Relaxed structures: P6/mmm NdGa2(0001) on Cm ScAl3N4(010) [wurtzite (11-20)]

7 cells of NdGa2(0001) on 2 of ScAl3N4(010), with [1-540] along [001]; the film is strained by +4.3% and −0.1% in the plane and −2.2% along its normal. The learned potential PET-MAD placed the film on the substrate, for up to three pairs of terminations. DFT then relaxed up to 6 Å on each side of the interface, with the rest of the substrate held and the rest of the film rigid, and the same atoms of each slab alone.

The interface (72 Al, 42 Ga, 96 N, 21 Nd and 24 Sc atoms), relaxed in r2SCAN+rVV10:
255
Lattice="-11.1839 0 0 -5.5923 -10.1111 0 0 0 44.8" pbc="T T F"
Sc -8.468 -5.122 7.145
Sc -2.876 -5.122 7.145
N -6.631 -0.705 7.226
N -1.039 -0.705 7.226
N -12.135 -5.64 7.429
N -6.543 -5.64 7.429
N -13.919 -8.177 7.511
N -8.327 -8.177 7.511
N -8.405 -3.184 7.506
N -2.813 -3.184 7.506
Al -13.763 -9.981 7.595
Al -8.171 -9.981 7.595
Al -12.369 -2.451 7.63
Al -6.777 -2.451 7.63
Al -12.293 -7.402 7.723
Al -6.701 -7.402 7.723
N -9.457 -5.697 8.84
N -3.865 -5.697 8.84
Sc -11.158 -0.051 8.821
Sc -5.566 -0.051 8.821
Al -11.202 -5.015 8.918
Al -5.61 -5.015 8.918
N -11.178 -8.078 9.017
N -5.586 -8.078 9.017
Al -14.947 -7.564 8.966
Al -9.355 -7.564 8.966
N -11.183 -3.051 8.974
N -5.591 -3.051 8.974
Al -9.316 -2.51 8.962
Al -3.724 -2.51 8.962
N -9.179 -0.597 8.959
N -3.587 -0.597 8.959
Sc -8.412 -5.071 10.498
Sc -2.82 -5.071 10.498
N -6.603 -0.631 10.498
N -1.012 -0.631 10.498
Al -13.936 -10.076 10.566
Al -8.344 -10.076 10.566
N -13.956 -8.103 10.57
N -8.364 -8.103 10.57
Al -12.09 -7.496 10.607
Al -6.498 -7.496 10.607
N -12.001 -5.588 10.563
N -6.409 -5.588 10.563
N -8.4 -2.994 10.585
N -2.808 -2.994 10.585
Al -12.14 -2.508 10.591
Al -6.548 -2.508 10.591
N -11.182 -8.033 12.152
N -5.59 -8.033 12.152
Al -14.914 -7.567 12.152
Al -9.322 -7.567 12.152
N -9.426 -5.697 12.152
N -3.834 -5.697 12.152
Al -11.147 -5.003 12.152
Al -5.555 -5.003 12.152
N -11.145 -3.044 12.152
N -5.553 -3.044 12.152
Al -9.278 -2.43 12.152
Al -3.686 -2.43 12.152
N -9.187 -0.528 12.152
N -3.595 -0.528 12.152
Sc -11.183 -0.002 12.152
Sc -5.591 -0.002 12.152
Al -13.943 -10.059 13.752
Al -8.351 -10.059 13.752
N -13.941 -8.099 13.752
N -8.349 -8.099 13.752
Al -12.074 -7.486 13.752
Al -6.482 -7.486 13.752
N -11.983 -5.584 13.752
N -6.391 -5.584 13.752
Sc -13.979 -5.057 13.752
Sc -8.387 -5.057 13.752
N -8.386 -2.977 13.752
N -2.794 -2.977 13.752
Al -12.117 -2.511 13.752
Al -6.525 -2.511 13.752
N -6.63 -0.641 13.752
N -1.038 -0.641 13.752
N -11.182 -8.033 15.353
N -5.59 -8.033 15.353
Al -14.914 -7.567 15.353
Al -9.322 -7.567 15.353
N -9.426 -5.697 15.353
N -3.834 -5.697 15.353
Al -11.147 -5.003 15.353
Al -5.555 -5.003 15.353
N -11.145 -3.044 15.353
N -5.553 -3.044 15.353
Al -9.278 -2.43 15.353
Al -3.686 -2.43 15.353
N -9.187 -0.528 15.353
N -3.595 -0.528 15.353
Sc -11.183 -0.002 15.353
Sc -5.591 -0.002 15.353
Al -13.943 -10.059 16.954
Al -8.351 -10.059 16.954
N -13.941 -8.099 16.954
N -8.349 -8.099 16.954
Al -12.074 -7.486 16.954
Al -6.482 -7.486 16.954
N -11.983 -5.584 16.954
N -6.391 -5.584 16.954
Sc -13.979 -5.057 16.954
Sc -8.387 -5.057 16.954
N -8.386 -2.977 16.954
N -2.794 -2.977 16.954
Al -12.117 -2.511 16.954
Al -6.525 -2.511 16.954
N -6.63 -0.641 16.954
N -1.038 -0.641 16.954
N -11.182 -8.033 18.554
N -5.59 -8.033 18.554
Al -14.914 -7.567 18.554
Al -9.322 -7.567 18.554
N -9.426 -5.697 18.554
N -3.834 -5.697 18.554
Al -11.147 -5.003 18.554
Al -5.555 -5.003 18.554
N -11.145 -3.044 18.554
N -5.553 -3.044 18.554
Al -9.278 -2.43 18.554
Al -3.686 -2.43 18.554
N -9.187 -0.528 18.554
N -3.595 -0.528 18.554
Sc -11.183 -0.002 18.554
Sc -5.591 -0.002 18.554
Al -13.95 -10.049 20.15
N -8.367 -8.095 20.15
Al -12.08 -7.497 20.14
Al -6.5 -7.489 20.136
N -6.423 -5.584 20.132
N -8.386 -3.001 20.132
N -2.782 -3.009 20.122
Al -12.116 -2.516 20.149
Al -6.538 -2.505 20.128
Al -8.352 -10.068 20.162
N -13.955 -8.082 20.152
N -11.971 -5.596 20.157
Sc -13.977 -5.085 20.179
Sc -8.418 -5.08 20.232
N -6.629 -0.628 20.169
N -1.026 -0.633 20.183
N -11.198 -8.085 21.708
N -5.631 -8.051 21.731
Al -14.974 -7.552 21.716
Al -9.353 -7.568 21.724
Al -5.607 -4.984 21.732
N -11.142 -3.064 21.723
N -5.558 -3.026 21.708
Al -3.675 -2.484 21.706
Al -9.289 -2.437 21.71
N -3.597 -0.584 21.75
N -9.216 -0.522 21.72
N -3.875 -5.679 21.792
Al -11.134 -5.029 21.763
Sc -5.595 -0.043 21.801
Sc -0.026 -0.028 21.831
N -9.394 -5.695 21.936
Al -14.022 -10.027 23.342
N -8.374 -8.205 23.274
N -14.032 -8.075 23.332
Al -12.143 -7.61 23.308
Al -6.572 -7.474 23.29
N -12.022 -5.721 23.285
N -6.516 -5.567 23.286
N -2.736 -3.085 23.27
N -8.369 -2.95 23.269
Al -6.562 -2.483 23.274
Sc -13.998 -5.155 23.445
Al -12.048 -2.606 23.38
N -6.689 -0.61 23.428
Al -2.79 -0.055 23.371
N -1.055 -0.723 23.465
Sc -8.48 -4.989 23.694
Al -9.488 -7.674 24.641
Al -3.745 -2.535 24.745
N -11.192 -8.323 24.773
Al -15.169 -7.531 24.805
N -10.919 -3.289 24.768
N -5.542 -2.988 24.777
Al -9.28 -2.314 24.819
N -9.431 -0.424 24.842
N -5.773 -8.038 24.896
Al -11.261 -5.168 24.884
Al -5.662 -4.905 24.857
N -3.598 -0.678 24.98
Sc -5.799 -10.068 25.094
N -3.951 -5.695 25.072
Sc -5.642 -0.214 25.11
N -9.525 -5.98 25.354
Nd -7.022 -6.836 26.931
Nd -11.079 -7.645 27.122
Nd -2.948 -5.329 27.122
Nd -6.351 -2.87 27.093
Nd -14.741 -9.907 27.173
Nd -10.096 -4.024 27.202
Nd -2.522 -0.98 27.169
Ga -6.804 -0.085 28.803
Ga -11.017 -1.509 28.945
Ga -6.187 -9.218 29.039
Ga -8.647 -8.666 28.986
Ga -4.587 -7.336 29.121
Ga -3.837 -2.972 29.134
Ga -5.377 -4.979 29.203
Ga -13.329 -7.781 29.298
Ga -11.795 -5.735 29.334
Ga -7.795 -4.449 29.266
Ga -9.373 -6.31 29.391
Ga -12.575 -3.369 29.377
Ga -8.566 -2.017 29.369
Ga -4.54 -0.572 29.468
Nd -14.979 -9.689 31.296
Nd -6.964 -6.815 31.334
Nd -3.013 -5.375 31.326
Nd -6.167 -2.498 31.332
Nd -2.156 -1.007 31.325
Nd -10.973 -8.255 31.354
Nd -10.171 -3.904 31.381
Ga -6.176 -9.214 33.377
Ga -8.582 -8.731 33.376
Ga -13.366 -7.77 33.377
Ga -4.588 -7.286 33.376
Ga -9.371 -6.325 33.377
Ga -11.778 -5.842 33.376
Ga -5.377 -4.881 33.377
Ga -7.784 -4.397 33.376
Ga -12.567 -3.436 33.377
Ga -3.789 -2.953 33.376
Ga -8.572 -1.992 33.377
Ga -10.979 -1.508 33.376
Ga -4.578 -0.548 33.377
Ga -6.984 -0.064 33.376
Nd -14.963 -9.695 35.575
Nd -10.968 -8.25 35.575
Nd -6.974 -6.806 35.575
Nd -2.979 -5.361 35.575
Nd -10.169 -3.917 35.575
Nd -6.175 -2.473 35.575
Nd -2.181 -1.028 35.575
Ga -6.171 -9.226 37.426
Ga -8.584 -8.736 37.428
Ga -13.361 -7.782 37.426
Ga -4.59 -7.292 37.428
Ga -9.367 -6.337 37.426
Ga -11.779 -5.847 37.428
Ga -5.372 -4.893 37.426
Ga -7.785 -4.403 37.428
Ga -12.562 -3.448 37.426
Ga -3.791 -2.958 37.428
Ga -8.568 -2.004 37.426
Ga -10.98 -1.514 37.428
Ga -4.573 -0.56 37.426
Ga -6.986 -0.069 37.428

The strained slab of P6/mmm NdGa2(0001) alone (42 Ga and 21 Nd atoms), relaxed in r2SCAN+rVV10:
63
Lattice="-11.1839 0 0 -5.5923 -10.1111 0 0 0 24" pbc="T T F"
Nd -14.998 -9.617 7.125
Nd -11.004 -8.172 7.125
Nd -7.01 -6.728 7.125
Nd -3.015 -5.283 7.125
Nd -10.205 -3.839 7.125
Nd -6.211 -2.394 7.125
Nd -2.217 -0.95 7.125
Ga -12.604 -10.101 8.903
Ga -8.609 -8.657 8.902
Ga -4.615 -7.213 8.903
Ga -11.804 -5.768 8.903
Ga -7.81 -4.324 8.903
Ga -3.816 -2.879 8.905
Ga -11.006 -1.434 8.904
Ga -6.189 -9.143 9.017
Ga -13.378 -7.698 9.017
Ga -9.384 -6.254 9.017
Ga -5.39 -4.81 9.014
Ga -12.579 -3.365 9.014
Ga -8.585 -1.921 9.015
Ga -4.591 -0.476 9.016
Nd -14.987 -9.618 11.139
Nd -10.993 -8.174 11.139
Nd -6.998 -6.729 11.139
Nd -3.004 -5.285 11.139
Nd -10.194 -3.84 11.139
Nd -6.2 -2.396 11.139
Nd -2.205 -0.952 11.139
Ga -12.598 -10.1 13.141
Ga -6.197 -9.139 13.142
Ga -8.604 -8.655 13.141
Ga -13.387 -7.695 13.142
Ga -4.609 -7.211 13.141
Ga -9.392 -6.25 13.142
Ga -11.799 -5.767 13.141
Ga -5.398 -4.806 13.142
Ga -7.805 -4.322 13.141
Ga -12.588 -3.361 13.142
Ga -3.81 -2.878 13.141
Ga -8.593 -1.917 13.142
Ga -11 -1.433 13.141
Ga -4.599 -0.473 13.142
Nd -14.984 -9.62 15.34
Nd -10.989 -8.175 15.34
Nd -6.995 -6.731 15.34
Nd -3.001 -5.286 15.34
Nd -10.19 -3.842 15.34
Nd -6.196 -2.397 15.34
Nd -2.202 -0.953 15.34
Ga -12.599 -10.105 17.193
Ga -6.192 -9.151 17.192
Ga -8.605 -8.661 17.193
Ga -13.382 -7.707 17.192
Ga -4.611 -7.217 17.193
Ga -9.388 -6.262 17.192
Ga -11.8 -5.772 17.193
Ga -5.394 -4.818 17.192
Ga -7.806 -4.328 17.193
Ga -12.583 -3.373 17.192
Ga -3.812 -2.883 17.193
Ga -8.589 -1.929 17.192
Ga -11.001 -1.439 17.193
Ga -4.595 -0.485 17.192

The interface (72 Al, 42 Ga, 96 N, 21 Nd and 24 Sc atoms), relaxed in r2SCAN+rVV10:
255
Lattice="-11.1839 0 0 -5.5923 -10.1111 0 0 0 44.8" pbc="T T F"
Sc -8.468 -5.122 7.152
Sc -2.876 -5.122 7.152
N -6.631 -0.705 7.233
N -1.039 -0.705 7.233
N -12.135 -5.64 7.436
N -6.543 -5.64 7.436
N -13.919 -8.177 7.518
N -8.327 -8.177 7.518
N -8.405 -3.184 7.513
N -2.813 -3.184 7.513
Al -13.763 -9.981 7.602
Al -8.171 -9.981 7.602
Al -12.369 -2.451 7.637
Al -6.777 -2.451 7.637
Al -12.293 -7.402 7.729
Al -6.701 -7.402 7.729
N -9.457 -5.697 8.847
N -3.865 -5.697 8.847
Sc -11.158 -0.051 8.828
Sc -5.566 -0.051 8.828
Al -11.202 -5.015 8.925
Al -5.61 -5.015 8.925
N -11.178 -8.078 9.024
N -5.586 -8.078 9.024
Al -14.947 -7.564 8.973
Al -9.355 -7.564 8.973
N -11.183 -3.051 8.981
N -5.591 -3.051 8.981
Al -9.316 -2.51 8.969
Al -3.724 -2.51 8.969
N -9.179 -0.597 8.966
N -3.587 -0.597 8.966
Sc -8.412 -5.071 10.505
Sc -2.82 -5.071 10.505
N -6.603 -0.631 10.505
N -1.012 -0.631 10.505
Al -13.936 -10.076 10.573
Al -8.344 -10.076 10.573
N -13.956 -8.103 10.577
N -8.364 -8.103 10.577
Al -12.09 -7.496 10.614
Al -6.498 -7.496 10.614
N -12.001 -5.588 10.57
N -6.409 -5.588 10.57
N -8.4 -2.994 10.592
N -2.808 -2.994 10.592
Al -12.14 -2.508 10.598
Al -6.548 -2.508 10.598
N -11.182 -8.033 12.158
N -5.59 -8.033 12.158
Al -14.914 -7.567 12.158
Al -9.322 -7.567 12.158
N -9.426 -5.697 12.158
N -3.834 -5.697 12.158
Al -11.147 -5.003 12.158
Al -5.555 -5.003 12.158
N -11.145 -3.044 12.158
N -5.553 -3.044 12.158
Al -9.278 -2.43 12.158
Al -3.686 -2.43 12.158
N -9.187 -0.528 12.158
N -3.595 -0.528 12.158
Sc -11.183 -0.002 12.158
Sc -5.591 -0.002 12.158
Al -13.943 -10.059 13.759
Al -8.351 -10.059 13.759
N -13.941 -8.099 13.759
N -8.349 -8.099 13.759
Al -12.074 -7.486 13.759
Al -6.482 -7.486 13.759
N -11.983 -5.584 13.759
N -6.391 -5.584 13.759
Sc -13.979 -5.057 13.759
Sc -8.387 -5.057 13.759
N -8.386 -2.977 13.759
N -2.794 -2.977 13.759
Al -12.117 -2.511 13.759
Al -6.525 -2.511 13.759
N -6.63 -0.641 13.759
N -1.038 -0.641 13.759
N -11.182 -8.033 15.36
N -5.59 -8.033 15.36
Al -14.914 -7.567 15.36
Al -9.322 -7.567 15.36
N -9.426 -5.697 15.36
N -3.834 -5.697 15.36
Al -11.147 -5.003 15.36
Al -5.555 -5.003 15.36
N -11.145 -3.044 15.36
N -5.553 -3.044 15.36
Al -9.278 -2.43 15.36
Al -3.686 -2.43 15.36
N -9.187 -0.528 15.36
N -3.595 -0.528 15.36
Sc -11.183 -0.002 15.36
Sc -5.591 -0.002 15.36
Al -13.943 -10.059 16.961
Al -8.351 -10.059 16.961
N -13.941 -8.099 16.961
N -8.349 -8.099 16.961
Al -12.074 -7.486 16.961
Al -6.482 -7.486 16.961
N -11.983 -5.584 16.961
N -6.391 -5.584 16.961
Sc -13.979 -5.057 16.961
Sc -8.387 -5.057 16.961
N -8.386 -2.977 16.961
N -2.794 -2.977 16.961
Al -12.117 -2.511 16.961
Al -6.525 -2.511 16.961
N -6.63 -0.641 16.961
N -1.038 -0.641 16.961
N -11.182 -8.033 18.561
N -5.59 -8.033 18.561
Al -14.914 -7.567 18.561
Al -9.322 -7.567 18.561
N -9.426 -5.697 18.561
N -3.834 -5.697 18.561
Al -11.147 -5.003 18.561
Al -5.555 -5.003 18.561
N -11.145 -3.044 18.561
N -5.553 -3.044 18.561
Al -9.278 -2.43 18.561
Al -3.686 -2.43 18.561
N -9.187 -0.528 18.561
N -3.595 -0.528 18.561
Sc -11.183 -0.002 18.561
Sc -5.591 -0.002 18.561
Al -12.081 -7.502 20.143
N -11.993 -5.595 20.137
N -8.379 -3.003 20.131
N -2.785 -3.003 20.132
Al -12.121 -2.498 20.145
Al -6.531 -2.506 20.144
Al -13.945 -10.055 20.157
Al -8.353 -10.054 20.169
N -13.959 -8.087 20.163
N -8.362 -8.091 20.171
Al -6.493 -7.504 20.164
N -6.395 -5.597 20.164
Sc -13.99 -5.084 20.195
Sc -8.391 -5.08 20.19
N -6.618 -0.629 20.186
N -1.027 -0.621 20.191
N -11.192 -8.093 21.705
Al -14.968 -7.569 21.75
Al -11.153 -5.001 21.715
N -11.15 -3.033 21.724
N -5.555 -3.044 21.726
Al -3.679 -2.454 21.705
Al -9.284 -2.45 21.708
N -9.213 -0.544 21.718
N -5.631 -8.063 21.77
Al -9.355 -7.57 21.765
N -9.424 -5.691 21.825
N -3.847 -5.693 21.833
Al -5.574 -5.008 21.764
N -3.59 -0.549 21.761
Sc -5.597 -0.054 21.843
Sc -0.024 -0.03 21.854
N -12.039 -5.69 23.222
Al -14.003 -10.078 23.327
N -13.995 -8.124 23.32
Al -12.139 -7.579 23.264
N -2.729 -3.057 23.262
N -8.385 -3.032 23.272
Al -12.111 -2.499 23.334
Al -6.561 -2.537 23.317
Al -8.402 -10.048 23.395
N -8.416 -8.097 23.401
Al -6.536 -7.534 23.383
N -6.428 -5.637 23.366
N -6.699 -0.682 23.444
Sc -13.985 -5.123 23.478
Sc -8.428 -5.094 23.498
N -1.079 -0.629 23.507
N -5.422 -3.165 24.709
Al -3.742 -2.434 24.66
N -11.29 -8.242 24.78
Al -11.228 -5.065 24.752
Al -5.51 -5.009 24.841
N -11.079 -3.181 24.752
Al -9.323 -2.426 24.807
N -3.787 -0.619 24.835
N -9.393 -0.537 24.804
N -5.588 -8.086 24.915
Al -14.957 -7.642 24.903
Al -9.528 -7.601 24.937
N -9.557 -5.717 25.09
N -3.808 -5.77 25.16
Sc -5.78 -0.176 25.182
Sc -0.146 -0.028 25.23
Ga -12.438 -8.011 26.509
Ga -8.564 -0.073 26.632
Ga -13.205 -5.593 26.657
Ga -11.653 -3.52 26.749
Ga -6.064 -7.522 26.836
Ga -9.224 -4.624 26.84
Ga -5.346 -2.96 26.849
Ga -3.583 -0.861 26.897
Ga -7.791 -2.542 26.999
Ga -4.503 -5.456 27.181
Ga -8.438 -6.981 27.284
Ga -10.182 -8.681 27.558
Ga -1.275 -1.376 27.567
Ga -16.327 -9.702 27.942
Nd -6.896 -4.917 28.875
Nd -2.931 -3.457 28.89
Nd -6.178 -0.67 28.859
Nd -14.704 -7.628 28.958
Nd -10.901 -6.203 28.999
Nd -10.005 -2.186 29.037
Nd -7.712 -9.207 29.154
Ga -16.465 -9.706 31.073
Ga -10.065 -8.745 31.073
Ga -12.471 -8.262 31.073
Ga -6.07 -7.301 31.073
Ga -8.477 -6.817 31.073
Ga -13.26 -5.856 31.073
Ga -4.483 -5.373 31.073
Ga -9.266 -4.412 31.073
Ga -11.672 -3.928 31.073
Ga -5.271 -2.967 31.073
Ga -7.678 -2.484 31.073
Ga -1.277 -1.523 31.073
Ga -3.684 -1.039 31.073
Ga -8.467 -0.079 31.073
Nd -7.666 -9.225 33.232
Nd -14.855 -7.781 33.232
Nd -10.861 -6.336 33.232
Nd -6.867 -4.892 33.232
Nd -2.873 -3.447 33.232
Nd -10.062 -2.003 33.232
Nd -6.068 -0.558 33.232
Ga -16.467 -9.707 35.538
Ga -10.061 -8.752 35.529
Ga -12.472 -8.263 35.538
Ga -6.067 -7.307 35.529
Ga -8.478 -6.818 35.538
Ga -13.257 -5.863 35.529
Ga -4.484 -5.374 35.538
Ga -9.262 -4.419 35.529
Ga -11.673 -3.929 35.538
Ga -5.268 -2.974 35.529
Ga -7.679 -2.485 35.538
Ga -1.274 -1.53 35.529
Ga -3.685 -1.04 35.538
Ga -8.463 -0.085 35.529
Nd -7.672 -9.223 37.432
Nd -14.862 -7.779 37.432
Nd -10.868 -6.334 37.432
Nd -6.873 -4.89 37.432
Nd -2.879 -3.446 37.432
Nd -10.069 -2.001 37.432
Nd -6.074 -0.557 37.432

The strained slab of P6/mmm NdGa2(0001) alone (42 Ga and 21 Nd atoms), relaxed in r2SCAN+rVV10:
63
Lattice="-11.1839 0 0 -5.5923 -10.1111 0 0 0 24" pbc="T T F"
Ga -16.46 -9.653 6.941
Ga -10.057 -8.699 6.942
Ga -12.465 -8.209 6.942
Ga -6.062 -7.254 6.942
Ga -8.471 -6.764 6.942
Ga -13.252 -5.81 6.941
Ga -4.477 -5.32 6.94
Ga -9.258 -4.365 6.942
Ga -11.666 -3.875 6.941
Ga -5.263 -2.921 6.941
Ga -7.672 -2.431 6.942
Ga -1.269 -1.476 6.942
Ga -3.678 -0.986 6.941
Ga -8.459 -0.032 6.942
Nd -7.666 -9.176 8.71
Nd -14.856 -7.731 8.709
Nd -10.862 -6.287 8.71
Nd -6.867 -4.843 8.71
Nd -2.873 -3.398 8.709
Nd -10.063 -1.954 8.71
Nd -6.068 -0.509 8.709
Ga -16.46 -9.655 10.848
Ga -10.059 -8.695 10.849
Ga -12.465 -8.211 10.848
Ga -6.065 -7.25 10.849
Ga -8.471 -6.767 10.848
Ga -13.254 -5.806 10.849
Ga -4.477 -5.322 10.848
Ga -9.26 -4.361 10.849
Ga -11.666 -3.878 10.848
Ga -5.266 -2.917 10.849
Ga -7.672 -2.433 10.848
Ga -1.271 -1.472 10.849
Ga -3.678 -0.989 10.848
Ga -8.461 -0.028 10.849
Nd -7.66 -9.175 13.008
Nd -14.85 -7.73 13.008
Nd -10.855 -6.286 13.008
Nd -6.861 -4.841 13.008
Nd -2.867 -3.397 13.008
Nd -10.056 -1.952 13.008
Nd -6.062 -0.508 13.008
Ga -16.461 -9.657 15.314
Ga -10.056 -8.701 15.304
Ga -12.467 -8.212 15.314
Ga -6.061 -7.257 15.304
Ga -8.472 -6.768 15.314
Ga -13.251 -5.812 15.304
Ga -4.478 -5.323 15.314
Ga -9.257 -4.368 15.304
Ga -11.668 -3.879 15.314
Ga -5.262 -2.923 15.304
Ga -7.673 -2.434 15.314
Ga -1.268 -1.479 15.304
Ga -3.679 -0.99 15.314
Ga -8.458 -0.035 15.304
Nd -7.667 -9.173 17.207
Nd -14.856 -7.728 17.207
Nd -10.862 -6.284 17.207
Nd -6.867 -4.839 17.207
Nd -2.873 -3.395 17.207
Nd -10.063 -1.951 17.207
Nd -6.068 -0.506 17.207
